Relaxed crystal structures

BaSrZnTeO6 (F-43m), relaxed in r2SCAN:
{"group": "F-43m", "cell": {"a": 8.05}, "sites": [["Ba", "4a", 0, 0, 0], ["Sr", "4b", 0.5, 0.5, 0.5], ["Zn", "4c", 0.25, 0.25, 0.25], ["Te", "4d", 0.75, 0.75, 0.75], ["O", "24g", 0.5108, 0.25, 0.25]]}

Ca2ZnTeO6 (P21/c), relaxed in r2SCAN:
{"group": "P2_1/n", "cell": {"a": 5.437, "b": 5.596, "c": 7.726, "beta": 89.67}, "sites": [["Ca", "4e", 0.9867, 0.0534, 0.2483], ["Zn", "2c", 0, 0.5, 0], ["Te", "2b", 0.5, 0, 0], ["O", "4e", 0.0944, 0.4673, 0.2607], ["O", "4e", 0.6872, 0.2832, 0.0521], ["O", "4e", 0.2132, 0.1918, 0.9544]]}

BaSrZnWO6 (I-4), relaxed in r2SCAN:
{"group": "I-4", "cell": {"a": 5.677, "c": 8.067}, "sites": [["Zn", "2a", 0, 0, 0], ["W", "2b", 0, 0, 0.5], ["Ba", "2c", 0, 0.5, 0.25], ["Sr", "2d", 0, 0.5, 0.75], ["O", "4e", 0, 0, 0.2616], ["O", "8g", 0.2797, 0.243, 0.0054]]}
